Relaxed point defects in P2Hg4Se3 (P2221)

Each is one defect in a periodic cell, named by the atoms that it adds and removes. Nearby atoms may have rearranged, and its site needn't be the most stable one. Unless it was free, the lattice is the bulk crystal's, which may come from another functional.

One Hg vacancy (Hg31P16Se24, charge +2), loosely relaxed in r2SCAN:
71
Lattice="0 11.9602 0 0 5.9801 -11.3977 -14.1748 0 0" pbc="T T T"
Hg -5.704 9.082 -11.393
Hg -3.146 11.979 -11.371
Hg -5.712 14.828 -11.368
P -13.259 6.655 -10.51
P -13.205 12.653 -10.526
Se -10.427 10.02 -10.085
Se -10.376 16.09 -10.129
Se -6.907 7.198 -10.027
Se -7.194 13.187 -10.011
Se -3.767 10.108 -9.792
P -0.979 12.721 -9.47
P -1.048 6.59 -9.44
Se -3.866 15.582 -9.341
Hg -11.157 6.058 -8.667
Hg -8.336 8.892 -8.648
Hg -1.086 8.912 -8.603
Hg -11.111 11.958 -8.597
Hg -8.403 14.997 -8.586
Hg -5.16 5.776 -8.459
Hg -5.293 11.938 -8.531
Hg -0.888 15.007 -8.508
P -0.816 11.278 -7.748
P -0.932 5.326 -7.594
Se -3.989 14.064 -7.499
Se -3.885 7.733 -7.204
Se -10.368 7.888 -7.082
Se -7.171 10.674 -7.12
Se -10.406 13.851 -7.063
Se -7.224 4.77 -7.049
P -13.133 5.32 -6.597
P -13.104 11.288 -6.589
Hg -2.584 11.316 -6.034
Hg -9.267 11.896 -5.756
Hg -12.951 3.004 -5.705
Hg -5.953 3.006 -5.663
Hg -12.974 8.981 -5.699
Hg -5.82 8.963 -5.697
Hg -9.265 6.022 -5.634
Hg -2.585 6.675 -5.381
P -13.104 6.667 -4.824
P -13.117 12.644 -4.82
Se -10.419 4.076 -4.322
Se -7.146 7.227 -4.285
Se -10.387 10.033 -4.313
Se -7.225 13.143 -4.347
Se -3.876 10.208 -4.222
Se -3.976 3.85 -3.86
P -0.916 12.639 -3.824
P -0.819 6.688 -3.664
Hg -0.892 2.967 -2.928
Hg -5.161 12.148 -2.932
Hg -8.407 2.917 -2.812
Hg -11.141 5.975 -2.797
Hg -5.269 5.998 -2.824
Hg -8.344 8.994 -2.769
Hg -1.084 9.06 -2.822
Hg -11.16 11.886 -2.743
Se -3.862 2.321 -2.026
P -1.063 11.378 -1.975
P -1.003 5.241 -1.948
Se -3.764 7.839 -1.588
Se -7.186 4.721 -1.387
Se -6.905 10.696 -1.393
Se -10.353 1.824 -1.255
Se -10.405 7.893 -1.304
P -13.228 5.299 -0.898
P -13.27 11.304 -0.913
Hg -13.044 2.977 -0.006
Hg -9.211 5.956 -0.005
Hg -13.062 9.007 -0.002
Hg -8.939 11.922 -0.02

One Hg vacancy (Hg31P16Se24, charge -2), loosely relaxed in r2SCAN:
71
Lattice="0 11.9602 0 0 5.9801 -11.3977 -14.1748 0 0" pbc="T T T"
Hg -13.064 14.959 -11.387
Hg -2.901 6.066 -11.258
P -13.308 6.862 -10.674
P -13.196 12.641 -10.537
Se -10.406 10.108 -10.15
Se -10.406 16.146 -10.079
Se -7.064 7.268 -9.955
Se -3.755 10.117 -9.864
Se -7.071 13.268 -9.945
Se -3.775 16.07 -9.831
P -0.928 6.656 -9.454
P -0.957 12.636 -9.455
Hg -11.539 6.308 -8.937
Hg -11.2 12.036 -8.659
Hg -1.077 8.961 -8.576
Hg -8.478 9.08 -8.649
Hg -5.107 11.979 -8.554
Hg -8.494 15.043 -8.605
Hg -5.15 5.962 -8.518
Hg -1.092 14.933 -8.527
P -0.952 11.27 -7.652
P -0.971 5.282 -7.615
Se -3.783 7.819 -7.234
Se -3.76 13.823 -7.221
Se -7.132 4.726 -7.096
Se -10.405 7.803 -7.112
Se -7.067 10.677 -7.122
Se -10.378 13.807 -7.01
P -13.182 5.316 -6.61
P -13.184 11.278 -6.597
Hg -12.958 3.016 -5.68
Hg -5.724 3.04 -5.69
Hg -9.211 5.965 -5.709
Hg -2.828 5.984 -5.682
Hg -5.715 8.937 -5.698
Hg -12.967 8.958 -5.711
Hg -9.047 11.931 -5.705
Hg -2.89 11.983 -5.668
P -13.171 6.648 -4.802
P -13.168 12.646 -4.816
Se -10.4 10.092 -4.369
Se -10.42 4.145 -4.279
Se -7.123 7.219 -4.322
Se -7.07 13.227 -4.293
Se -3.789 4.133 -4.151
Se -3.764 10.102 -4.161
P -0.956 6.695 -3.781
P -0.931 12.669 -3.744
Hg -5.142 6.02 -2.878
Hg -1.089 9.018 -2.906
Hg -8.488 2.859 -2.773
Hg -1.06 3.025 -2.843
Hg -8.495 8.847 -2.812
Hg -5.112 11.972 -2.843
Hg -11.212 11.88 -2.732
Hg -11.521 5.678 -2.467
P -0.935 5.321 -1.942
P -0.974 11.302 -1.944
Se -3.764 7.847 -1.554
Se -3.742 1.838 -1.522
Se -7.063 4.669 -1.468
Se -7.076 10.638 -1.476
Se -10.381 7.767 -1.287
Se -10.392 1.834 -1.237
P -13.213 11.286 -0.865
P -13.308 5.113 -0.736
Hg -2.898 5.924 -0.086
Hg -5.704 2.99 -0.001
Hg -8.957 5.957 -0.005
Hg -5.694 8.979 -0.002
Hg -8.967 11.93 -0.015

One P vacancy (Hg32P15Se24, charge +1), loosely relaxed in r2SCAN:
71
Lattice="0 11.9602 0 0 5.9801 -11.3977 -14.1748 0 0" pbc="T T T"
Hg -2.821 11.894 -11.363
Hg -8.981 12.095 -11.37
Hg -5.672 8.985 -11.335
Hg -5.786 15.269 -11.204
Hg -8.945 17.737 -11.097
Hg -2.318 6.47 -10.739
P -13.25 12.627 -10.497
Se -10.713 16.131 -10.08
Se -10.257 10.196 -10.031
Se -3.647 16.2 -9.955
Se -7.061 7.236 -9.922
Se -7.081 13.366 -9.942
Se -3.747 10.06 -9.8
P -1.012 12.668 -9.423
P -0.351 6.658 -9.21
Hg -5.1 11.978 -8.608
Hg -5.054 5.896 -8.519
Hg -1.018 8.892 -8.453
Hg -11.284 11.981 -8.526
Hg -8.625 14.959 -8.539
Hg -1.19 14.99 -8.495
Hg -11.207 5.945 -8.377
Hg -8.441 8.874 -8.45
P -1.016 11.258 -7.662
P -0.957 5.325 -7.53
Se -3.824 13.862 -7.284
Se -7.151 4.713 -7.183
Se -3.819 7.787 -7.16
Se -7.054 10.689 -7.167
Se -10.442 13.826 -6.952
Se -10.422 7.855 -6.934
P -13.223 11.277 -6.654
P -13.224 5.325 -6.44
Hg -5.944 8.718 -5.864
Hg -5.879 14.864 -5.81
Hg -2.859 5.845 -5.724
Hg -8.92 12.031 -5.725
Hg -2.801 12.106 -5.725
Hg -13.039 3.038 -5.613
Hg -8.988 6 -5.636
Hg -13.081 9.008 -5.644
P -13.2 12.665 -4.881
P -13.307 6.73 -4.689
Se -10.327 10.101 -4.539
Se -4.033 10.23 -4.354
Se -10.436 4.192 -4.31
Se -3.86 4.004 -4.21
Se -7.026 13.208 -4.172
Se -7.106 7.196 -4.146
P -0.98 12.649 -3.902
P -1.092 6.613 -3.727
Hg -2.206 8.767 -3.117
Hg -11.332 11.954 -3.058
Hg -8.411 3.109 -2.977
Hg -1.392 2.949 -2.875
Hg -11.326 6.182 -2.909
Hg -8.475 9.051 -2.907
Hg -5.085 5.8 -2.795
Hg -4.965 11.974 -2.612
P -1.01 11.076 -2.309
P -1.05 5.239 -1.94
P -13.272 10.84 -1.64
Se -7.143 10.765 -1.457
Se -10.284 1.622 -1.367
Se -7.092 4.656 -1.358
Se -4.017 7.727 -1.368
Se -3.553 1.702 -1.255
Se -10.377 7.915 -1.295
P -13.283 5.392 -0.956
Hg -11.997 3.357 -0.676
Hg -13.171 8.826 -0.252

One P vacancy (Hg32P15Se24, charge -1), loosely relaxed in r2SCAN:
71
Lattice="0 11.9602 0 0 5.9801 -11.3977 -14.1748 0 0" pbc="T T T"
Hg -5.615 15.109 -11.387
Hg -9.101 6.098 -11.289
Hg -3.054 11.995 -11.301
Hg -2.357 6.466 -10.793
P -13.289 12.676 -10.555
Se -10.615 16.198 -10.149
Se -7.094 7.254 -9.967
Se -10.244 10.209 -10.047
Se -7.057 13.389 -9.984
Se -3.664 16.198 -9.928
Se -3.815 10.096 -9.778
P -1.032 12.63 -9.451
P -0.403 6.597 -9.2
Hg -8.589 15.071 -8.675
Hg -11.366 12.012 -8.598
Hg -5.084 5.928 -8.537
Hg -5.217 11.956 -8.517
Hg -1.268 14.932 -8.489
Hg -11.346 5.881 -8.379
Hg -1.07 8.844 -8.448
Hg -8.389 8.897 -8.438
P -1.063 11.226 -7.688
P -1.011 5.268 -7.522
Se -7.134 4.718 -7.177
Se -3.846 7.826 -7.19
Se -3.831 13.827 -7.247
Se -7.186 10.767 -7.094
Se -10.457 13.873 -7.065
Se -10.444 7.835 -7.013
P -13.27 11.229 -6.685
P -13.244 5.18 -6.493
Hg -13.081 8.912 -5.786
Hg -2.931 5.904 -5.727
Hg -9 6.033 -5.676
Hg -5.817 9.025 -5.724
Hg -2.949 12.033 -5.654
Hg -5.824 14.957 -5.714
Hg -9.075 12.218 -5.555
Hg -13.003 14.845 -5.632
P -13.18 12.514 -4.859
P -13.259 6.623 -4.794
Se -10.219 10.087 -4.519
Se -10.401 4.206 -4.36
Se -7.064 7.247 -4.253
Se -3.837 4.058 -4.161
Se -3.89 10.113 -4.199
Se -7.014 13.234 -4.17
P -0.982 12.576 -3.879
P -1.037 6.563 -3.793
Hg -1.24 8.914 -3.057
Hg -1.138 2.906 -2.917
Hg -8.48 3.03 -2.865
Hg -11.291 6.182 -2.941
Hg -5.097 5.943 -2.84
Hg -8.364 9.008 -2.825
Hg -11.734 10.954 -2.725
Hg -4.964 11.893 -2.595
P -1.111 11.183 -2.156
P -1.032 5.21 -1.984
Se -10.445 1.531 -1.679
Se -3.771 7.818 -1.543
Se -7.07 4.68 -1.418
Se -7.118 10.764 -1.373
Se -3.619 1.745 -1.292
Se -10.354 7.898 -1.302
P -13.264 5.413 -0.992
P -13.401 11.3 -1.013
Hg -11.92 3.367 -0.706
Hg -13.279 9.004 -0.124
Hg -5.671 2.993 -0.005
Hg -8.931 6.101 -0.01

One P vacancy (Hg32P15Se24, charge -3), relaxed in r2SCAN:
71
Lattice="0 11.9602 0 0 5.9801 -11.3977 -14.1748 0 0" pbc="T T T"
Hg -5.664 8.948 -11.393
Hg -5.577 15.123 -11.376
Hg -2.337 6.483 -10.824
P -13.263 12.714 -10.538
Se -10.445 10.158 -10.221
Se -10.59 16.211 -10.143
Se -7.101 7.275 -9.953
Se -7.057 13.381 -10.022
Se -3.664 16.247 -9.899
Se -3.775 10.141 -9.824
P -0.999 12.667 -9.445
P -0.407 6.623 -9.179
Hg -8.528 9.124 -8.738
Hg -11.307 12.039 -8.681
Hg -8.545 15.108 -8.708
Hg -5.149 12.036 -8.571
Hg -5.118 5.983 -8.525
Hg -1.221 14.953 -8.471
Hg -11.316 5.916 -8.39
Hg -1.05 8.881 -8.433
P -0.992 11.265 -7.671
P -0.969 5.282 -7.485
Se -3.813 7.848 -7.185
Se -7.128 10.74 -7.213
Se -3.806 13.867 -7.233
Se -7.171 4.77 -7.148
Se -10.38 13.854 -7.09
Se -10.404 7.888 -7.048
P -13.192 11.265 -6.683
P -13.197 5.235 -6.467
Hg -12.922 8.94 -5.759
Hg -5.824 9.034 -5.755
Hg -5.789 3.088 -5.714
Hg -2.854 5.964 -5.687
Hg -2.824 12.036 -5.703
Hg -8.973 12.133 -5.664
Hg -9.121 6.076 -5.591
Hg -12.865 14.902 -5.626
P -13.147 12.572 -4.872
P -13.173 6.652 -4.742
Se -10.216 10.131 -4.516
Se -10.375 4.21 -4.26
Se -7.075 7.278 -4.278
Se -3.877 10.148 -4.251
Se -6.961 13.245 -4.231
Se -3.829 4.121 -4.146
P -0.945 12.663 -3.925
P -0.98 6.656 -3.793
Hg -1.203 8.998 -3.045
Hg -8.497 2.827 -2.76
Hg -1.093 2.974 -2.837
Hg -5.13 6.002 -2.831
Hg -8.467 8.953 -2.792
Hg -11.532 11.393 -2.742
Hg -4.958 11.943 -2.667
Hg -11.542 5.665 -2.452
P -1.047 11.275 -2.168
P -0.991 5.327 -1.959
Se -3.762 7.861 -1.554
Se -10.476 1.684 -1.465
Se -7.05 4.641 -1.451
Se -7.083 10.721 -1.428
Se -3.617 1.771 -1.315
Se -10.371 7.8 -1.317
P -13.319 11.257 -1.047
P -13.357 5.162 -0.736
Hg -13.506 2.139 -0.499
Hg -13.171 8.94 -0.272
Hg -9.056 0.072 -0.021
Hg -2.924 5.948 -0.05
Hg -8.94 5.999 -0.03

One P vacancy (Hg32P15Se24, charge -2, atomic moments summing to 0.6 μB), relaxed in r2SCAN:
71
Lattice="0 11.9602 0 0 5.9801 -11.3977 -14.1748 0 0" pbc="T T T"
Hg -9.041 6.043 -11.373
Hg -5.659 8.967 -11.385
Hg -8.969 11.998 -11.395
Hg -5.578 15.133 -11.386
Hg -2.361 6.483 -10.778
P -13.259 12.697 -10.575
Se -10.463 10.156 -10.201
Se -10.598 16.224 -10.133
Se -7.074 13.39 -10.032
Se -7.096 7.281 -9.948
Se -3.687 16.236 -9.887
Se -3.78 10.14 -9.812
P -0.999 12.664 -9.466
P -0.41 6.619 -9.193
Hg -8.528 9.115 -8.725
Hg -8.556 15.09 -8.683
Hg -11.277 12.027 -8.647
Hg -5.18 12.038 -8.585
Hg -5.133 5.977 -8.51
Hg -1.022 8.89 -8.459
Hg -1.206 14.947 -8.486
Hg -11.339 5.919 -8.372
P -0.989 11.265 -7.691
P -0.986 5.277 -7.503
Se -3.808 7.846 -7.185
Se -7.12 10.716 -7.194
Se -3.811 13.861 -7.25
Se -7.171 4.753 -7.14
Se -10.384 13.843 -7.063
Se -10.408 7.893 -7.039
P -13.198 11.249 -6.68
P -13.215 5.235 -6.478
Hg -5.801 3.053 -5.71
Hg -2.888 5.94 -5.7
Hg -12.942 8.938 -5.728
Hg -5.806 9.014 -5.726
Hg -2.917 11.998 -5.737
Hg -8.987 12.068 -5.684
Hg -12.912 14.901 -5.656
Hg -9.104 6.08 -5.613
P -13.16 12.58 -4.886
P -13.175 6.639 -4.744
Se -10.275 10.12 -4.48
Se -10.386 4.207 -4.286
Se -7.085 7.27 -4.256
Se -3.85 10.13 -4.217
Se -6.982 13.207 -4.235
Se -3.832 4.105 -4.145
P -0.966 12.646 -3.941
P -0.984 6.609 -3.791
Hg -1.175 8.948 -3.035
Hg -1.115 2.946 -2.856
Hg -8.444 2.914 -2.85
Hg -5.123 5.988 -2.821
Hg -8.481 8.944 -2.792
Hg -11.397 11.642 -2.775
Hg -4.974 11.934 -2.649
Hg -11.491 5.736 -2.506
P -1.055 11.257 -2.202
P -0.997 5.282 -1.96
Se -3.754 7.853 -1.552
Se -10.41 1.767 -1.417
Se -7.064 4.665 -1.426
Se -7.105 10.715 -1.427
Se -3.607 1.742 -1.302
Se -10.4 7.825 -1.297
P -13.321 11.294 -1.168
P -13.322 5.147 -0.786
Hg -13.308 2.123 -0.493
Hg -13.172 9.013 -0.183
Hg -2.941 5.971 -0.014

One Se vacancy (Hg32P16Se23, charge +2), loosely relaxed in r2SCAN:
71
Lattice="0 11.9602 0 0 5.9801 -11.3977 -14.1748 0 0" pbc="T T T"
Hg -8.998 6.111 -11.384
Hg -8.987 11.847 -11.367
Hg -2.992 12 -11.351
P -13.231 6.635 -10.514
P -13.199 12.641 -10.503
Se -10.289 16.128 -10.119
Se -7.027 7.283 -9.973
Se -10.396 9.983 -9.989
Se -7.04 13.19 -9.992
Se -3.769 10.086 -9.861
Se -3.78 16.063 -9.875
P -1.027 6.706 -9.506
P -0.976 12.674 -9.452
Hg -8.108 9.314 -8.827
Hg -4.987 6.054 -8.597
Hg -1.098 9.022 -8.608
Hg -11.134 11.974 -8.588
Hg -5.043 12 -8.558
Hg -8.441 14.831 -8.553
Hg -1.114 14.987 -8.58
Hg -11.636 5.28 -8.337
P -1.068 5.359 -7.716
P -1.037 11.316 -7.672
Se -7.03 4.688 -7.278
Se -3.727 7.887 -7.221
Se -3.72 13.857 -7.237
Se -7.059 10.809 -7.058
Se -10.437 13.836 -7.013
P -13.346 5.344 -6.57
P -13.264 11.334 -6.62
Hg -5.696 9.002 -5.768
Hg -5.697 14.977 -5.761
Hg -3.058 5.995 -5.666
Hg -3.056 11.99 -5.651
Hg -13.107 14.952 -5.724
Hg -13.242 9.092 -5.626
Hg -9.128 11.962 -5.645
Hg -8.478 5.528 -5.271
P -13.162 6.756 -4.819
P -13.249 12.66 -4.814
Se -10.465 10.033 -4.45
Se -10.45 4.138 -4.423
Se -7.104 13.256 -4.352
Se -7.042 7.387 -4.187
Se -3.799 4.116 -4.138
Se -3.794 10.095 -4.137
P -0.945 6.67 -3.772
P -1.019 12.684 -3.747
Hg -1.136 8.987 -2.89
Hg -11.223 11.914 -2.879
Hg -5.194 11.973 -2.889
Hg -8.452 2.866 -2.789
Hg -1.108 3.019 -2.833
Hg -11.044 5.937 -2.76
Hg -5.066 6.019 -2.829
Hg -8.59 9.017 -2.78
P -0.961 5.329 -1.96
P -1.014 11.288 -1.985
Se -3.779 1.857 -1.603
Se -7.101 4.692 -1.489
Se -3.751 7.872 -1.516
Se -7.128 10.711 -1.427
Se -10.452 1.842 -1.348
Se -10.386 7.784 -1.175
P -13.203 5.287 -0.876
P -13.249 11.275 -0.918
Hg -5.672 3.003 -0.087
Hg -3.059 11.923 -0.074
Hg -13.137 2.971 0.001
Hg -13.117 8.963 -0.029
Hg -5.764 8.984 -0.032

One Se vacancy (Hg32P16Se23, charge -2), loosely relaxed in r2SCAN:
71
Lattice="0 11.9602 0 0 5.9801 -11.3977 -14.1748 0 0" pbc="T T T"
Hg -2.823 5.978 -11.395
Hg -3.02 11.967 -11.37
Hg -12.983 14.973 -11.359
Hg -5.767 8.896 -11.343
P -13.101 6.64 -10.502
P -13.177 12.625 -10.501
Se -10.405 16.008 -10.145
Se -10.393 10.109 -10.007
Se -7.076 13.284 -9.992
Se -7.243 7.286 -9.895
Se -3.828 16.102 -9.897
Se -3.816 10.108 -9.813
P -0.895 6.632 -9.486
P -0.963 12.616 -9.479
Hg -5.263 5.93 -8.552
Hg -1.068 8.946 -8.592
Hg -1.064 14.927 -8.58
Hg -8.356 9.252 -8.516
Hg -5.184 11.996 -8.526
Hg -8.536 14.928 -8.519
Hg -11.264 11.911 -8.412
Hg -11.034 5.857 -8.219
P -0.999 5.273 -7.682
P -1.025 11.257 -7.684
Se -3.76 7.822 -7.324
Se -3.724 13.854 -7.264
Se -7.151 4.697 -7.099
Se -7.067 10.825 -6.921
Se -10.332 13.711 -6.899
P -13.265 5.287 -6.563
P -13.28 11.246 -6.582
Hg -9.307 6.319 -6.14
Hg -5.688 3.044 -5.696
Hg -3.106 5.973 -5.719
Hg -12.861 8.931 -5.709
Se -10.082 8.883 -5.683
Hg -5.614 8.998 -5.692
Hg -12.696 14.921 -5.722
Hg -3.088 12.022 -5.633
Hg -9.274 11.481 -5.182
P -13.3 6.637 -4.809
P -13.238 12.605 -4.821
Se -10.345 4.23 -4.473
Se -7.037 7.133 -4.488
Se -7.127 13.279 -4.356
Se -3.737 4.111 -4.115
Se -3.776 10.151 -4.06
P -1.041 6.683 -3.719
P -0.974 12.658 -3.731
Hg -10.99 12.159 -3.216
Hg -8.446 8.705 -2.978
Hg -8.478 3.032 -2.911
Hg -11.317 5.972 -2.91
Hg -5.185 6.012 -2.859
Hg -5.275 12.086 -2.858
Hg -1.039 3.014 -2.85
Hg -1.115 8.983 -2.788
P -1.002 5.319 -1.918
P -0.912 11.305 -1.919
Se -7.246 10.644 -1.581
Se -3.808 1.849 -1.489
Se -3.792 7.844 -1.541
Se -7.077 4.689 -1.408
Se -10.4 7.835 -1.397
Se -10.387 1.957 -1.283
P -13.208 5.306 -0.907
P -13.109 11.292 -0.922
Hg -12.976 2.958 -0.061
Hg -5.786 9.086 -0.074
Hg -9.163 11.939 -0.052
Hg -9.019 5.996 0

One Se vacancy (Hg32P16Se23, charge -4), loosely relaxed in r2SCAN:
71
Lattice="0 11.9602 0 0 5.9801 -11.3977 -14.1748 0 0" pbc="T T T"
Hg -2.816 6.044 -11.351
Hg -5.807 9 -11.271
Hg -2.952 12.023 -11.225
P -13.145 6.696 -10.571
P -13.153 12.678 -10.543
Se -7.095 13.299 -10.057
Se -7.248 7.242 -9.989
Se -10.434 10.152 -10.045
Se -3.858 16.119 -9.918
Se -10.586 16.253 -9.86
Se -3.879 10.142 -9.749
P -0.914 6.734 -9.519
P -0.94 12.714 -9.529
Hg -8.686 14.857 -8.685
Hg -1.063 15.037 -8.655
Hg -5.247 6.043 -8.641
Hg -1.135 9.041 -8.613
Hg -9.107 8.415 -8.366
Hg -5.386 11.96 -8.372
Hg -11.22 6.627 -8.187
Hg -11.547 11.618 -8.207
P -0.926 5.366 -7.725
P -1 11.341 -7.7
Se -3.755 7.797 -7.278
Se -3.79 13.806 -7.32
Se -7.161 4.64 -7.245
Se -7.275 10.462 -7.245
Se -10.315 13.625 -6.985
P -13.163 5.407 -6.654
P -13.373 11.103 -6.496
Hg -12.607 14.994 -6.022
Hg -5.68 3.083 -5.779
Hg -5.72 9.003 -5.738
Hg -2.916 12.04 -5.672
Hg -8.805 5.934 -5.558
Hg -2.966 6.034 -5.626
Se -9.914 8.373 -5.592
Hg -8.992 11.511 -5.41
P -13.221 12.735 -4.985
P -13.355 6.819 -4.923
Se -10.354 4.161 -4.357
Se -7.039 13.326 -4.368
Se -3.672 4.021 -4.192
Se -6.768 7.179 -4.186
Se -3.802 10.161 -4.158
Hg -12.297 9.405 -3.887
P -1.013 6.654 -3.75
P -0.92 12.688 -3.797
Hg -10.954 12.035 -3.642
Hg -8.662 9.065 -3.323
Hg -11.601 6.112 -3.11
Hg -1.078 3.009 -2.855
Hg -0.978 8.991 -2.884
Hg -5.211 12.062 -2.895
Hg -8.48 2.911 -2.762
Hg -4.993 5.843 -2.78
P -0.941 11.312 -1.964
P -1.035 5.299 -1.899
Se -7.262 10.583 -1.644
Se -10.465 1.642 -1.51
Se -3.841 1.861 -1.472
Se -10.398 7.824 -1.493
Se -3.721 7.81 -1.51
Se -7.1 4.695 -1.404
P -13.153 11.345 -0.957
P -13.228 5.35 -0.944
Hg -5.752 9.004 -0.191
Hg -9.188 11.761 -0.072
Hg -12.867 3.035 -0.048
Hg -9.145 6.052 -0.007
Hg -12.818 9.041 -0.02

One interstitial Hg atom (Hg33P16Se24, charge +2), loosely relaxed in r2SCAN:
73
Lattice="0 11.9602 0 0 5.9801 -11.3977 -14.1748 0 0" pbc="T T T"
Hg -2.951 5.993 -11.375
Hg -13.271 9.008 -11.383
Hg -10.345 11.941 -11.389
Hg -3.038 11.969 -11.382
Hg -5.734 15.102 -11.289
P -13.281 6.677 -10.525
P -13.342 12.613 -10.513
Se -10.569 16.084 -10.159
Se -7.114 7.208 -10.015
Se -10.573 9.936 -9.89
Se -3.832 10.029 -9.922
Se -3.735 16.095 -9.812
Se -6.967 13.512 -9.565
P -1.027 6.684 -9.432
P -1.084 12.644 -9.412
Hg -11.276 6.062 -8.619
Hg -5.084 6.058 -8.586
Hg -1.173 8.992 -8.541
Hg -4.873 11.905 -8.457
Hg -1.177 14.947 -8.516
Hg -8.325 8.814 -8.392
Hg -8.892 15.114 -8.397
Hg -11.159 11.706 -8.156
P -1.01 5.308 -7.661
P -1.084 11.29 -7.626
Se -7.069 4.652 -7.257
Se -3.794 7.898 -7.247
Se -7.043 10.705 -7.178
Se -3.765 13.846 -7.131
Se -10.403 7.826 -7.003
Se -10.44 13.718 -6.788
P -13.243 5.296 -6.617
P -13.319 11.269 -6.564
Hg -2.957 5.943 -5.822
Hg -8.859 6.002 -5.817
Hg -13.148 2.991 -5.694
Hg -5.823 2.996 -5.694
Hg -13.19 8.969 -5.693
Hg -5.755 8.981 -5.697
Hg -8.86 11.89 -5.589
Hg -2.951 12.011 -5.552
P -13.304 6.661 -4.843
P -13.237 12.636 -4.794
Se -10.452 4.193 -4.59
Se -10.417 10.089 -4.376
Se -3.766 4.093 -4.253
Se -7.036 7.219 -4.244
Se -7.072 13.273 -4.16
Se -3.798 10.046 -4.138
P -1.072 6.667 -3.78
P -1.002 12.653 -3.743
Hg -11.145 6.215 -3.226
Hg -8.882 2.812 -2.99
Hg -8.311 9.109 -3.027
Hg -1.181 3.017 -2.903
Hg -4.865 6.061 -2.946
Hg -1.167 8.97 -2.88
Hg -11.279 11.867 -2.77
Hg -5.077 11.921 -2.82
P -1.093 5.316 -1.995
P -1.042 11.274 -1.974
Se -6.961 4.426 -1.852
Se -3.725 1.848 -1.563
Se -3.826 7.914 -1.462
Se -10.537 7.965 -1.485
Se -7.109 10.722 -1.401
Se -10.547 1.832 -1.222
P -13.349 5.321 -0.905
P -13.293 11.257 -0.891
Hg -5.741 2.858 -0.106
Hg -7.339 5.979 -0.021
Hg -13.27 8.935 -0.015
Hg -9.086 11.93 -0.007

One interstitial Hg atom (Hg33P16Se24, charge -2), loosely relaxed in r2SCAN:
73
Lattice="0 11.9602 0 0 5.9801 -11.3977 -14.1748 0 0" pbc="T T T"
Hg -3.05 5.995 -11.321
Hg -5.761 9.012 -11.334
Hg -5.74 14.901 -11.344
Hg -8.758 17.656 -11.241
P -13.386 6.751 -10.539
P -13.305 12.703 -10.48
Se -10.243 10.273 -10.157
Hg -13.017 9.464 -10.149
Se -10.451 16.087 -10.015
Se -7.026 7.271 -9.867
Se -3.774 10.119 -9.823
Se -7.068 13.264 -9.839
Se -3.785 16.049 -9.796
P -1.056 6.575 -9.364
P -1.048 12.64 -9.373
Hg -11.54 6.194 -8.817
Hg -8.484 9.029 -8.551
Hg -11.284 12.089 -8.631
Hg -5.078 5.977 -8.47
Hg -1.129 8.932 -8.485
Hg -5.077 11.961 -8.467
Hg -8.548 14.993 -8.505
Hg -1.207 14.91 -8.408
P -1.008 5.264 -7.556
P -1.051 11.276 -7.565
Se -3.799 7.875 -7.181
Se -3.831 13.858 -7.151
Se -7.115 4.74 -7.12
Se -10.461 7.823 -7.111
Se -7.094 10.699 -7.084
Se -10.438 13.805 -6.928
P -13.264 11.302 -6.586
P -13.221 5.29 -6.541
Hg -9.13 6.006 -5.785
Hg -2.851 5.985 -5.685
Hg -13.035 8.979 -5.73
Hg -9.071 11.935 -5.673
Hg -2.842 11.96 -5.681
Hg -13.055 2.992 -5.603
Hg -5.802 3.046 -5.647
Hg -5.763 8.959 -5.645
P -13.272 6.683 -4.783
P -13.229 12.616 -4.768
Se -10.364 4.253 -4.282
Se -7.132 7.227 -4.276
Se -10.451 10.11 -4.347
Se -7.108 13.234 -4.244
Se -3.839 4.154 -4.142
Se -3.833 10.139 -4.134
P -1.06 6.744 -3.766
P -1.032 12.684 -3.781
Hg -1.16 3.075 -2.873
Hg -5.095 6.088 -2.862
Hg -1.145 9.065 -2.905
Hg -5.07 12.087 -2.863
Hg -8.501 2.963 -2.787
Hg -8.506 8.899 -2.824
Hg -11.543 6.027 -2.725
Hg -11.206 11.744 -2.539
Hg -12.491 2.842 -2.225
P -1.06 11.356 -1.975
P -1.057 5.404 -1.938
Se -3.756 1.92 -1.461
Se -7.018 4.71 -1.466
Se -3.762 7.899 -1.498
Se -6.981 10.609 -1.493
Se -10.413 7.877 -1.272
Se -10.124 1.65 -1.084
P -13.337 5.331 -0.857
P -13.32 11.293 -0.854
Hg -8.868 6.118 -0.111
Hg -2.947 5.977 0
Hg -13.206 8.99 -0.009
